Relaxed structures from a DFT study of an adlayer of CH3C on Si-terminated NiSi2(111)

They can include metastable forms and reference structures, such as a clean host or a free molecule. Learned potentials proposed many of the starting structures, and made any amorphous part.

A slab (C16H24Ni36Si72), relaxed in rev-vdW-DF2 with the first 54 atoms held:
148
Lattice="11.5344 0 0 -5.7672 9.9891 0 0 0 27.5" pbc="T T F"
Si 0 2.22 6
Si 3.845 2.22 6
Si 7.69 2.22 6
Si -1.922 5.55 6
Si 1.922 5.55 6
Si 5.767 5.55 6
Si -3.845 8.879 6
Si 0 8.879 6
Si 3.845 8.879 6
Ni 1.922 1.11 6.785
Ni 5.767 1.11 6.785
Ni 9.612 1.11 6.785
Ni 0 4.44 6.785
Ni 3.845 4.44 6.785
Ni 7.69 4.44 6.785
Ni -1.922 7.769 6.785
Ni 1.922 7.769 6.785
Ni 5.767 7.769 6.785
Si 0 0 7.57
Si 3.845 0 7.57
Si 7.69 0 7.57
Si -1.922 3.33 7.57
Si 1.922 3.33 7.57
Si 5.767 3.33 7.57
Si -3.845 6.659 7.57
Si 0 6.659 7.57
Si 3.845 6.659 7.57
Si 1.922 1.11 9.139
Si 5.767 1.11 9.139
Si 9.612 1.11 9.139
Si 0 4.44 9.139
Si 3.845 4.44 9.139
Si 7.69 4.44 9.139
Si -1.922 7.769 9.139
Si 1.922 7.769 9.139
Si 5.767 7.769 9.139
Ni 0 0 9.924
Ni 3.845 0 9.924
Ni 7.69 0 9.924
Ni -1.922 3.33 9.924
Ni 1.922 3.33 9.924
Ni 5.767 3.33 9.924
Ni -3.845 6.659 9.924
Ni 0 6.659 9.924
Ni 3.845 6.659 9.924
Si 0 2.22 10.709
Si 3.845 2.22 10.709
Si 7.69 2.22 10.709
Si -1.922 5.55 10.709
Si 1.922 5.55 10.709
Si 5.767 5.55 10.709
Si -3.845 8.879 10.709
Si 0 8.879 10.709
Si 3.845 8.879 10.709
Si 1.951 3.29 12.274
Si 5.818 3.342 12.274
Si -1.902 3.357 12.32
Si -0.006 6.63 12.294
Si 3.866 6.629 12.27
Si -3.797 6.662 12.291
Si -5.739 9.962 12.279
Si -1.881 9.964 12.27
Si 1.929 9.984 12.274
Ni 0.023 2.185 13.034
Ni 3.927 2.197 13.038
Ni 1.944 5.494 13.001
Ni 5.801 5.56 13.032
Ni 0.018 8.847 13.044
Ni 3.859 8.855 13.015
Ni 7.709 2.224 13.058
Ni -1.913 5.58 13.15
Ni -3.789 8.881 13.097
Si 9.633 1.093 13.835
Si 1.928 7.702 13.803
Si 5.825 1.053 13.93
Si 1.973 1.178 13.899
Si -0.01 4.414 13.891
Si 3.899 4.434 13.854
Si 7.694 4.476 13.935
Si 5.785 7.749 13.901
Si -1.86 7.775 14.123
Si 1.939 5.37 15.333
Si 3.812 8.833 15.31
Si -0.017 2.216 15.426
Si 3.959 2.168 15.367
Si 7.723 2.285 15.418
Si 0.116 8.853 15.436
Si -3.93 9.046 15.362
Si 5.755 5.616 15.484
Si -1.971 5.653 15.763
Ni 1.958 7.549 16.047
Ni 9.593 1.028 16.142
Ni 3.882 4.35 16.111
Ni 6.004 0.964 16.238
Ni 1.963 1.285 16.206
Ni -0.126 4.328 16.184
Ni 7.654 4.498 16.233
Ni 5.617 7.784 16.206
Ni -1.5 7.747 16.562
Si 0.018 0.084 16.91
Si 9.565 3.175 16.899
Si 5.747 3.258 16.914
Si 0.305 6.41 17.041
Si 2.138 9.72 17
C -3.045 6.345 17.334
Si 3.775 6.934 17.334
Si -3.629 8.153 17.521
Si 3.76 0.994 17.792
Si 2.304 4.025 17.756
C 5.475 1.785 18.026
C 2.519 8.184 18.004
C 6.173 8.65 18.041
C 0.659 4.903 18.058
C 3.747 5.192 18.069
C 2.312 2.162 18.16
C -2.15 9.115 18.192
C -2.909 5.722 18.723
H -2.207 4.878 18.761
H 5.755 5.17 18.991
H 7.652 5.306 19.037
H 0.319 1.898 19.093
H 7.313 2.137 19.136
C 4.705 4.904 19.215
C 6.339 1.631 19.271
C 1.391 1.716 19.296
C 1.839 7.876 19.325
H 0.757 8.079 19.317
C 5.64 8.438 19.444
H 1.499 0.639 19.492
H 6.557 0.58 19.518
H 4.689 3.843 19.509
C 0.137 4.722 19.489
H -2.619 6.453 19.495
H 4.595 8.768 19.546
H -0.473 3.816 19.632
H 1.981 6.825 19.626
C -1.692 8.86 19.64
H -0.459 5.58 19.828
H 5.692 7.382 19.753
H -1.378 7.822 19.823
H -0.841 9.493 19.931
H 4.412 5.488 20.107
H 2.279 8.505 20.121
H 5.861 2.082 20.16
H 1.635 2.241 20.237
H 0.983 4.641 20.197
H 6.235 9.01 20.178
H -2.499 9.08 20.367

A slab (C16H24Ni36Si72), relaxed in rev-vdW-DF2 with the first 54 atoms held:
148
Lattice="11.5344 0 0 -5.7672 9.9891 0 0 0 27.5" pbc="T T F"
Si 0 2.22 6
Si 3.845 2.22 6
Si 7.69 2.22 6
Si -1.922 5.55 6
Si 1.922 5.55 6
Si 5.767 5.55 6
Si -3.845 8.879 6
Si 0 8.879 6
Si 3.845 8.879 6
Ni 1.922 1.11 6.785
Ni 5.767 1.11 6.785
Ni 9.612 1.11 6.785
Ni 0 4.44 6.785
Ni 3.845 4.44 6.785
Ni 7.69 4.44 6.785
Ni -1.922 7.769 6.785
Ni 1.922 7.769 6.785
Ni 5.767 7.769 6.785
Si 0 0 7.57
Si 3.845 0 7.57
Si 7.69 0 7.57
Si -1.922 3.33 7.57
Si 1.922 3.33 7.57
Si 5.767 3.33 7.57
Si -3.845 6.659 7.57
Si 0 6.659 7.57
Si 3.845 6.659 7.57
Si 1.922 1.11 9.139
Si 5.767 1.11 9.139
Si 9.612 1.11 9.139
Si 0 4.44 9.139
Si 3.845 4.44 9.139
Si 7.69 4.44 9.139
Si -1.922 7.769 9.139
Si 1.922 7.769 9.139
Si 5.767 7.769 9.139
Ni 0 0 9.924
Ni 3.845 0 9.924
Ni 7.69 0 9.924
Ni -1.922 3.33 9.924
Ni 1.922 3.33 9.924
Ni 5.767 3.33 9.924
Ni -3.845 6.659 9.924
Ni 0 6.659 9.924
Ni 3.845 6.659 9.924
Si 0 2.22 10.709
Si 3.845 2.22 10.709
Si 7.69 2.22 10.709
Si -1.922 5.55 10.709
Si 1.922 5.55 10.709
Si 5.767 5.55 10.709
Si -3.845 8.879 10.709
Si 0 8.879 10.709
Si 3.845 8.879 10.709
Si 0.009 0.002 12.301
Si -1.85 3.296 12.312
Si 1.946 3.321 12.294
Si 5.78 3.336 12.261
Si 0.059 6.606 12.32
Si 7.69 6.629 12.285
Si 3.836 6.661 12.288
Si -1.942 9.958 12.293
Si 1.953 9.971 12.292
Ni 0.065 2.219 13.048
Ni 3.891 2.195 13.012
Ni 7.697 2.225 12.991
Ni -1.882 5.534 13.033
Ni -3.868 8.821 13.009
Ni 0.015 8.838 13.041
Ni 3.85 8.876 12.99
Ni 1.949 5.534 13.109
Ni 5.748 5.545 13.051
Si 5.821 1.07 13.828
Si 7.715 4.474 13.819
Si -1.905 7.756 13.847
Si 9.684 1.077 13.887
Si 3.848 4.404 13.917
Si 5.659 7.783 13.945
Si 1.913 1.07 13.968
Si 2.023 7.784 13.98
Si 0.029 4.372 14.088
Si 3.923 2.159 15.301
Si 7.631 2.308 15.271
Si -3.93 8.725 15.306
Si -1.865 5.582 15.392
Si 5.743 5.587 15.431
Si 0.075 8.851 15.391
Si 1.951 5.5 15.545
Ni 5.796 1.036 16.132
Ni 9.607 1.528 16.054
Ni 7.658 4.484 16.086
Ni -2.035 7.793 16.145
Ni 2.345 0.719 16.225
Ni 3.947 4.29 16.25
Ni 5.686 7.719 16.291
Ni 2.003 7.816 16.285
Ni -0.028 4.649 16.477
Si 3.914 9.188 16.556
Si 5.894 3.279 16.904
Si 3.822 6.474 16.926
Si -0.015 6.999 17.085
Si -3.724 6.884 17.337
Si -5.115 9.685 17.342
Si -0.161 1.988 17.374
Si 2.685 2.763 17.39
Si -1.421 9.881 17.419
Si 7.949 1.108 17.514
Si -2.048 4.111 17.509
C 2.584 9.291 17.832
C 0.963 3.381 17.858
C 6.35 1.89 18.045
C 9.571 2.29 18.114
C 8.091 5.192 18.066
C -1.148 8.147 18.074
C 3.076 1.085 18.155
C 6.665 8.057 18.204
C 0.962 4.084 19.224
H 6.25 4.851 19.24
H 1.573 5.004 19.173
C 2.345 8.669 19.198
C 7.349 4.804 19.34
H 2.854 7.697 19.301
H 1.27 8.491 19.37
C 2.44 0.791 19.509
C 5.822 1.667 19.454
H -0.049 4.398 19.535
C -1.594 7.685 19.457
C 5.929 7.805 19.511
H 1.427 1.225 19.61
C 9.674 1.869 19.608
H 4.856 2.163 19.614
H -1.44 6.602 19.596
H 5.49 6.799 19.578
H 5.699 0.6 19.711
H 10.073 0.844 19.703
H 7.597 3.783 19.657
H -2.653 7.891 19.679
H 5.108 8.524 19.661
H -3.42 9.707 19.721
H 1.384 3.457 20.032
H 2.697 9.322 20.017
H 8.705 1.897 20.134
H 6.525 2.086 20.194
H -1.172 2.53 20.158
H 7.63 5.481 20.166
H -0.998 8.2 20.231
H 3.051 1.23 20.318
H 6.617 7.919 20.37

A slab (C18H27Ni36Si72), relaxed in rev-vdW-DF2 with the first 54 atoms held:
153
Lattice="11.5344 0 0 -5.7672 9.9891 0 0 0 27.5" pbc="T T F"
Si 0 2.22 6
Si 3.845 2.22 6
Si 7.69 2.22 6
Si -1.922 5.55 6
Si 1.922 5.55 6
Si 5.767 5.55 6
Si -3.845 8.879 6
Si 0 8.879 6
Si 3.845 8.879 6
Ni 1.922 1.11 6.785
Ni 5.767 1.11 6.785
Ni 9.612 1.11 6.785
Ni 0 4.44 6.785
Ni 3.845 4.44 6.785
Ni 7.69 4.44 6.785
Ni -1.922 7.769 6.785
Ni 1.922 7.769 6.785
Ni 5.767 7.769 6.785
Si 0 0 7.57
Si 3.845 0 7.57
Si 7.69 0 7.57
Si -1.922 3.33 7.57
Si 1.922 3.33 7.57
Si 5.767 3.33 7.57
Si -3.845 6.659 7.57
Si 0 6.659 7.57
Si 3.845 6.659 7.57
Si 1.922 1.11 9.139
Si 5.767 1.11 9.139
Si 9.612 1.11 9.139
Si 0 4.44 9.139
Si 3.845 4.44 9.139
Si 7.69 4.44 9.139
Si -1.922 7.769 9.139
Si 1.922 7.769 9.139
Si 5.767 7.769 9.139
Ni 0 0 9.924
Ni 3.845 0 9.924
Ni 7.69 0 9.924
Ni -1.922 3.33 9.924
Ni 1.922 3.33 9.924
Ni 5.767 3.33 9.924
Ni -3.845 6.659 9.924
Ni 0 6.659 9.924
Ni 3.845 6.659 9.924
Si 0 2.22 10.709
Si 3.845 2.22 10.709
Si 7.69 2.22 10.709
Si -1.922 5.55 10.709
Si 1.922 5.55 10.709
Si 5.767 5.55 10.709
Si -3.845 8.879 10.709
Si 0 8.879 10.709
Si 3.845 8.879 10.709
Si 1.946 3.304 12.269
Si 5.819 3.346 12.274
Si -1.888 3.368 12.323
Si 3.843 6.613 12.272
Si -3.807 6.667 12.299
Si -0.019 6.65 12.294
Si -5.744 9.957 12.282
Si -1.892 9.981 12.266
Si 1.936 9.975 12.27
Ni 0.035 2.192 13.023
Ni 3.92 2.215 13.048
Ni 7.724 2.217 13.042
Ni 1.898 5.499 13.029
Ni 5.789 5.565 13.027
Ni 3.849 8.824 13
Ni 0.012 8.878 13.036
Ni -1.916 5.592 13.136
Ni -3.794 8.887 13.099
Si 9.659 1.062 13.795
Si 1.901 7.717 13.835
Si 5.82 1.076 13.92
Si 1.971 1.194 13.922
Si 3.88 4.462 13.86
Si 7.685 4.484 13.903
Si 5.768 7.753 13.92
Si -0.061 4.394 13.971
Si -1.844 7.787 14.141
Si 7.76 2.228 15.344
Si 3.759 8.766 15.319
Si -0.004 2.213 15.421
Si 3.972 2.22 15.368
Si 1.879 5.368 15.363
Si 0.131 8.92 15.417
Si -3.934 9.053 15.358
Si 5.76 5.618 15.495
Si -1.984 5.692 15.792
Ni 9.722 0.913 16.053
Ni 3.849 4.408 16.113
Ni 1.885 7.563 16.081
Ni 6.031 1.016 16.247
Ni 1.978 1.322 16.246
Ni 7.646 4.435 16.181
Ni 5.628 7.786 16.23
Ni -0.257 4.244 16.304
Ni -1.407 7.773 16.605
Si 0.11 0.059 16.914
Si 5.739 3.312 16.898
Si 9.395 3.038 17.005
Si 0.301 6.342 17.075
Si 7.966 0.092 17.263
C -2.952 6.404 17.361
Si 3.721 7.059 17.358
Si -3.556 8.197 17.508
Si 3.836 1.009 17.722
Si 2.324 4.053 17.781
C 9.094 1.462 17.986
C 5.505 1.852 18.036
C 2.481 8.345 17.989
C 0.638 4.85 18.108
C 3.718 5.294 18.067
C 6.245 8.64 18.063
C 2.424 2.192 18.179
C -2.076 9.152 18.174
H -2.171 4.863 18.733
C -2.855 5.725 18.722
H 5.763 5.31 18.896
H 7.69 5.334 19.014
C 4.728 5.035 19.174
C 1.773 7.993 19.296
H 0.692 8.191 19.257
C 9.679 1.201 19.358
C 6.193 1.786 19.39
H 7.06 2.464 19.431
H 1.624 0.658 19.523
H -0.806 1.5 19.465
C 1.752 1.75 19.477
H 4.735 3.98 19.486
H -2.543 6.415 19.523
C 5.807 8.322 19.479
H 9.609 0.141 19.639
H 6.559 0.779 19.65
H 0.765 2.204 19.623
C 0.158 4.718 19.56
H 1.907 6.932 19.564
H 4.712 8.273 19.592
C -1.677 8.914 19.642
H -0.495 3.847 19.731
H 6.211 7.355 19.814
H -0.391 5.607 19.902
H -1.397 7.871 19.85
H -0.82 9.527 19.956
H 9.104 1.772 20.111
H 4.471 5.631 20.07
H 2.18 8.592 20.133
H 5.498 2.091 20.195
H 1.016 4.606 20.247
H 6.168 9.085 20.192
H -2.503 9.165 20.335
H 2.362 2.045 20.353

A slab (C18H27Ni36Si72), relaxed in rev-vdW-DF2 with the first 54 atoms held:
153
Lattice="11.5344 0 0 -5.7672 9.9891 0 0 0 27.5" pbc="T T F"
Si 0 2.22 6
Si 3.845 2.22 6
Si 7.69 2.22 6
Si -1.922 5.55 6
Si 1.922 5.55 6
Si 5.767 5.55 6
Si -3.845 8.879 6
Si 0 8.879 6
Si 3.845 8.879 6
Ni 1.922 1.11 6.785
Ni 5.767 1.11 6.785
Ni 9.612 1.11 6.785
Ni 0 4.44 6.785
Ni 3.845 4.44 6.785
Ni 7.69 4.44 6.785
Ni -1.922 7.769 6.785
Ni 1.922 7.769 6.785
Ni 5.767 7.769 6.785
Si 0 0 7.57
Si 3.845 0 7.57
Si 7.69 0 7.57
Si -1.922 3.33 7.57
Si 1.922 3.33 7.57
Si 5.767 3.33 7.57
Si -3.845 6.659 7.57
Si 0 6.659 7.57
Si 3.845 6.659 7.57
Si 1.922 1.11 9.139
Si 5.767 1.11 9.139
Si 9.612 1.11 9.139
Si 0 4.44 9.139
Si 3.845 4.44 9.139
Si 7.69 4.44 9.139
Si -1.922 7.769 9.139
Si 1.922 7.769 9.139
Si 5.767 7.769 9.139
Ni 0 0 9.924
Ni 3.845 0 9.924
Ni 7.69 0 9.924
Ni -1.922 3.33 9.924
Ni 1.922 3.33 9.924
Ni 5.767 3.33 9.924
Ni -3.845 6.659 9.924
Ni 0 6.659 9.924
Ni 3.845 6.659 9.924
Si 0 2.22 10.709
Si 3.845 2.22 10.709
Si 7.69 2.22 10.709
Si -1.922 5.55 10.709
Si 1.922 5.55 10.709
Si 5.767 5.55 10.709
Si -3.845 8.879 10.709
Si 0 8.879 10.709
Si 3.845 8.879 10.709
Si 0.009 0.049 12.271
Si 1.965 3.318 12.258
Si 5.788 3.32 12.279
Si -1.949 3.383 12.294
Si -0.008 6.595 12.297
Si 3.905 6.678 12.288
Si 7.657 6.659 12.326
Si -1.91 9.904 12.269
Si 1.935 9.979 12.261
Ni 3.907 2.116 13.001
Ni 7.702 2.211 13.045
Ni -0.007 2.304 13.039
Ni 1.985 5.528 12.991
Ni 0.029 8.803 13.039
Ni 3.883 8.933 13.007
Ni 5.76 5.523 13.118
Ni -1.978 5.573 13.149
Ni -3.907 8.885 13.093
Si 1.9 1.191 13.838
Si 1.995 7.728 13.807
Si 5.872 1.014 13.898
Si 9.645 1.181 13.902
Si 3.851 4.325 13.856
Si -0.015 4.511 13.898
Si 7.668 4.412 13.985
Si -1.937 7.784 13.972
Si 5.725 7.733 14.096
Si 4.033 1.937 15.305
Si 1.946 5.457 15.301
Si 3.841 9.036 15.287
Si 0.039 2.34 15.413
Si 0.139 8.749 15.354
Si -3.687 9.156 15.357
Si 7.717 2.187 15.47
Si 5.583 5.43 15.559
Si -2.137 5.549 15.747
Ni 2.013 1.413 16.125
Ni 3.668 3.991 16.11
Ni 2.237 7.651 16.086
Ni 5.995 0.845 16.21
Ni 9.716 1.22 16.203
Ni 0.004 4.738 16.19
Ni 7.482 4.371 16.271
Ni -1.753 7.803 16.277
Ni 5.045 7.474 16.413
Si 5.613 3.043 16.977
Si 0.191 6.869 16.984
Si -1.575 3.32 17.084
Si 3.504 6.071 17.104
C -3.373 6.213 17.147
Si 1.718 9.548 17.343
Si -3.939 8.026 17.371
Si 4.799 9.549 17.497
Si 3.559 0.701 17.722
Si 1.725 3.373 17.724
C 5.247 1.523 18.015
C -2.359 8.84 18.033
C 9.019 0.331 18.092
C -0.062 3.897 18.086
C 3.119 4.582 18.096
C 1.315 7.875 18.058
C 5.922 8.283 18.139
C 2.117 1.68 18.303
C 8.242 5.67 18.586
H -2.508 4.913 18.742
H 7.293 5.153 18.818
H 0.166 1.256 19.218
H 8.312 2.082 19.192
C 8.958 1.201 19.336
H 5.003 4.541 19.253
C 1.243 1.11 19.401
C 3.926 4.312 19.363
C -0.152 4.585 19.45
H -3.177 6.455 19.352
C 1.853 7.521 19.427
C -1.693 8.473 19.363
H -0.684 8.899 19.431
C 5.744 1.402 19.459
H -0.739 5.516 19.465
H 2.172 6.473 19.518
H -1.562 7.39 19.509
H 1.411 0.039 19.568
H 9.947 1.583 19.63
H 5.789 6.668 19.61
C 5.681 7.762 19.556
H 6.321 0.485 19.664
H 6.375 2.255 19.748
H 3.841 3.262 19.678
H 2.704 8.164 19.702
H 0.845 4.842 19.843
H 4.674 8.005 19.929
H 8.557 0.641 20.2
H 4.893 1.39 20.164
H -0.614 3.9 20.185
H 3.556 4.937 20.196
H 1.065 7.686 20.184
H -2.268 8.852 20.231
H 1.47 1.636 20.35
H 6.401 8.195 20.275

A slab (C18H27Ni36Si72), relaxed in rev-vdW-DF2 with the first 54 atoms held:
153
Lattice="11.5344 0 0 -5.7672 9.9891 0 0 0 27.5" pbc="T T F"
Si 0 2.22 6
Si 3.845 2.22 6
Si 7.69 2.22 6
Si -1.922 5.55 6
Si 1.922 5.55 6
Si 5.767 5.55 6
Si -3.845 8.879 6
Si 0 8.879 6
Si 3.845 8.879 6
Ni 1.922 1.11 6.785
Ni 5.767 1.11 6.785
Ni 9.612 1.11 6.785
Ni 0 4.44 6.785
Ni 3.845 4.44 6.785
Ni 7.69 4.44 6.785
Ni -1.922 7.769 6.785
Ni 1.922 7.769 6.785
Ni 5.767 7.769 6.785
Si 0 0 7.57
Si 3.845 0 7.57
Si 7.69 0 7.57
Si -1.922 3.33 7.57
Si 1.922 3.33 7.57
Si 5.767 3.33 7.57
Si -3.845 6.659 7.57
Si 0 6.659 7.57
Si 3.845 6.659 7.57
Si 1.922 1.11 9.139
Si 5.767 1.11 9.139
Si 9.612 1.11 9.139
Si 0 4.44 9.139
Si 3.845 4.44 9.139
Si 7.69 4.44 9.139
Si -1.922 7.769 9.139
Si 1.922 7.769 9.139
Si 5.767 7.769 9.139
Ni 0 0 9.924
Ni 3.845 0 9.924
Ni 7.69 0 9.924
Ni -1.922 3.33 9.924
Ni 1.922 3.33 9.924
Ni 5.767 3.33 9.924
Ni -3.845 6.659 9.924
Ni 0 6.659 9.924
Ni 3.845 6.659 9.924
Si 0 2.22 10.709
Si 3.845 2.22 10.709
Si 7.69 2.22 10.709
Si -1.922 5.55 10.709
Si 1.922 5.55 10.709
Si 5.767 5.55 10.709
Si -3.845 8.879 10.709
Si 0 8.879 10.709
Si 3.845 8.879 10.709
Si 0.005 0.018 12.275
Si 1.945 3.307 12.266
Si 5.802 3.329 12.267
Si -1.927 3.376 12.308
Si -0.014 6.613 12.297
Si -3.836 6.671 12.293
Si 3.864 6.655 12.281
Si -1.893 9.933 12.272
Si 1.927 9.98 12.271
Ni -0.006 2.244 13.035
Ni 3.92 2.159 13.005
Ni 1.945 5.511 13.014
Ni 3.863 8.887 13.025
Ni 7.702 2.215 13.062
Ni 5.774 5.556 13.056
Ni 0.02 8.82 13.057
Ni -3.85 8.893 13.076
Ni -1.952 5.594 13.155
Si 1.93 1.193 13.844
Si 3.865 4.388 13.814
Si 1.953 7.704 13.846
Si 5.842 1.016 13.924
Si 9.636 1.129 13.899
Si -0.034 4.442 13.922
Si 7.685 4.446 13.927
Si 5.765 7.771 13.961
Si -1.904 7.797 14.085
Si 4.019 2.057 15.316
Si 1.934 5.411 15.346
Si 3.802 8.917 15.319
Si -3.845 9.13 15.341
Si 7.696 2.239 15.435
Si 5.721 5.544 15.435
Si 0.135 8.762 15.424
Si -0.015 2.215 15.476
Si -2.042 5.638 15.696
Ni 2.017 1.389 16.11
Ni 3.837 4.202 16.06
Ni 2.114 7.584 16.128
Ni 6 0.898 16.242
Ni 9.614 1.16 16.204
Ni -0.102 4.442 16.215
Ni 7.576 4.468 16.231
Ni 5.525 7.674 16.263
Ni -1.592 7.726 16.462
Si 5.705 3.171 16.901
Si 9.553 3.324 16.857
Si 3.827 6.378 16.95
C -3.149 6.365 17.225
Si 0.324 6.673 17.337
Si 1.751 9.569 17.374
Si 4.905 9.592 17.438
Si -3.743 8.169 17.463
Si 3.623 0.955 17.747
Si 2.128 3.929 17.714
C 5.342 1.725 18.018
C 9.105 0.247 18.119
C 2.162 2.093 18.118
C 3.669 4.923 18.056
C 0.576 4.95 18.088
C -2.248 9.083 18.122
C 1.357 7.956 18.177
C 6.1 8.444 18.17
C -3.039 5.748 18.626
H -2.251 4.986 18.71
H 0.114 1.9 18.847
H 7.557 5.224 18.876
H 5.591 4.771 19.132
C 1.143 1.641 19.151
H 1.177 0.553 19.311
C 4.502 4.66 19.291
C 5.946 1.629 19.415
H 8.742 1.997 19.411
H -2.884 6.5 19.418
C 9.133 0.969 19.463
C 0.026 4.725 19.508
H 2.263 6.511 19.549
C 2.018 7.582 19.486
C -1.624 8.785 19.489
H -0.568 9.088 19.514
H 6.389 0.647 19.64
H 6.731 2.385 19.569
H -0.622 3.84 19.617
C 5.848 7.927 19.582
H 4.325 3.653 19.692
H 6.223 6.903 19.718
H 2.936 8.16 19.668
H -1.624 7.718 19.752
H 10.149 1.033 19.879
H -0.541 5.593 19.877
H 4.785 7.925 19.86
H 1.317 2.123 20.132
H 4.225 5.38 20.082
H 8.52 0.431 20.207
H 5.18 1.8 20.194
H 0.862 4.593 20.221
H 1.323 7.808 20.316
H 6.374 8.562 20.32
H -2.143 9.32 20.31

A slab (C18H27Ni36Si72), relaxed in rev-vdW-DF2 with the first 54 atoms held:
153
Lattice="11.5344 0 0 -5.7672 9.9891 0 0 0 27.5" pbc="T T F"
Si 0 2.22 6
Si 3.845 2.22 6
Si 7.69 2.22 6
Si -1.922 5.55 6
Si 1.922 5.55 6
Si 5.767 5.55 6
Si -3.845 8.879 6
Si 0 8.879 6
Si 3.845 8.879 6
Ni 1.922 1.11 6.785
Ni 5.767 1.11 6.785
Ni 9.612 1.11 6.785
Ni 0 4.44 6.785
Ni 3.845 4.44 6.785
Ni 7.69 4.44 6.785
Ni -1.922 7.769 6.785
Ni 1.922 7.769 6.785
Ni 5.767 7.769 6.785
Si 0 0 7.57
Si 3.845 0 7.57
Si 7.69 0 7.57
Si -1.922 3.33 7.57
Si 1.922 3.33 7.57
Si 5.767 3.33 7.57
Si -3.845 6.659 7.57
Si 0 6.659 7.57
Si 3.845 6.659 7.57
Si 1.922 1.11 9.139
Si 5.767 1.11 9.139
Si 9.612 1.11 9.139
Si 0 4.44 9.139
Si 3.845 4.44 9.139
Si 7.69 4.44 9.139
Si -1.922 7.769 9.139
Si 1.922 7.769 9.139
Si 5.767 7.769 9.139
Ni 0 0 9.924
Ni 3.845 0 9.924
Ni 7.69 0 9.924
Ni -1.922 3.33 9.924
Ni 1.922 3.33 9.924
Ni 5.767 3.33 9.924
Ni -3.845 6.659 9.924
Ni 0 6.659 9.924
Ni 3.845 6.659 9.924
Si 0 2.22 10.709
Si 3.845 2.22 10.709
Si 7.69 2.22 10.709
Si -1.922 5.55 10.709
Si 1.922 5.55 10.709
Si 5.767 5.55 10.709
Si -3.845 8.879 10.709
Si 0 8.879 10.709
Si 3.845 8.879 10.709
Si 0.009 0.049 12.271
Si 1.965 3.318 12.258
Si 5.789 3.32 12.279
Si -1.949 3.383 12.294
Si -0.008 6.595 12.297
Si 3.906 6.679 12.289
Si 7.658 6.659 12.326
Si -1.91 9.904 12.269
Si 1.935 9.979 12.261
Ni 3.907 2.116 13.001
Ni 7.702 2.211 13.045
Ni -0.007 2.304 13.039
Ni 1.986 5.528 12.991
Ni 0.029 8.803 13.039
Ni 3.883 8.933 13.007
Ni 5.76 5.523 13.118
Ni -1.978 5.574 13.149
Ni -3.907 8.885 13.093
Si 1.9 1.191 13.838
Si 1.996 7.728 13.807
Si 5.872 1.014 13.898
Si 9.645 1.182 13.903
Si 3.852 4.325 13.856
Si -0.015 4.511 13.897
Si 7.668 4.412 13.986
Si -1.937 7.784 13.972
Si 5.725 7.733 14.096
Si 4.034 1.938 15.305
Si 1.946 5.457 15.302
Si 3.841 9.036 15.287
Si 0.039 2.341 15.413
Si 0.139 8.749 15.354
Si -3.688 9.156 15.357
Si 7.718 2.187 15.471
Si 5.584 5.43 15.559
Si -2.137 5.55 15.747
Ni 2.014 1.414 16.125
Ni 3.669 3.991 16.11
Ni 2.237 7.65 16.086
Ni 5.996 0.844 16.21
Ni 9.717 1.22 16.204
Ni 0.004 4.738 16.19
Ni 7.484 4.371 16.272
Ni -1.753 7.805 16.276
Ni 5.046 7.474 16.412
Si 5.615 3.043 16.977
Si 0.19 6.868 16.984
Si -1.576 3.321 17.084
Si 3.505 6.071 17.104
C -3.371 6.216 17.148
Si 1.717 9.546 17.345
Si -3.938 8.028 17.372
Si 4.797 9.548 17.497
Si 3.56 0.702 17.722
Si 1.726 3.374 17.723
C 5.248 1.524 18.015
C -2.358 8.842 18.033
C 9.018 0.33 18.094
C -0.062 3.897 18.086
C 3.12 4.583 18.096
C 1.314 7.872 18.058
C 5.923 8.284 18.14
C 2.118 1.681 18.303
C 8.247 5.674 18.587
H -2.498 4.922 18.743
H 7.302 5.151 18.821
H 0.168 1.254 19.218
H 8.317 2.082 19.196
C 8.959 1.198 19.338
H 5.005 4.542 19.253
C 1.245 1.111 19.401
C 3.927 4.313 19.363
C -0.151 4.585 19.45
H -3.175 6.46 19.352
C 1.852 7.518 19.427
C -1.691 8.475 19.362
H -0.683 8.905 19.432
C 5.746 1.403 19.459
H -0.721 5.527 19.461
H 2.166 6.469 19.52
H -1.557 7.394 19.508
H 1.415 0.039 19.569
H 9.95 1.576 19.633
H 5.792 6.671 19.613
C 5.682 7.765 19.558
H 6.323 0.487 19.664
H 6.376 2.256 19.749
H 3.843 3.264 19.677
H 2.706 8.158 19.701
H 0.848 4.824 19.851
H 4.675 8.007 19.929
H 8.556 0.639 20.202
H 4.895 1.391 20.164
H -0.63 3.908 20.181
H 3.557 4.938 20.196
H 1.065 7.688 20.185
H -2.267 8.852 20.232
H 6.401 8.2 20.275
H 1.471 1.637 20.35
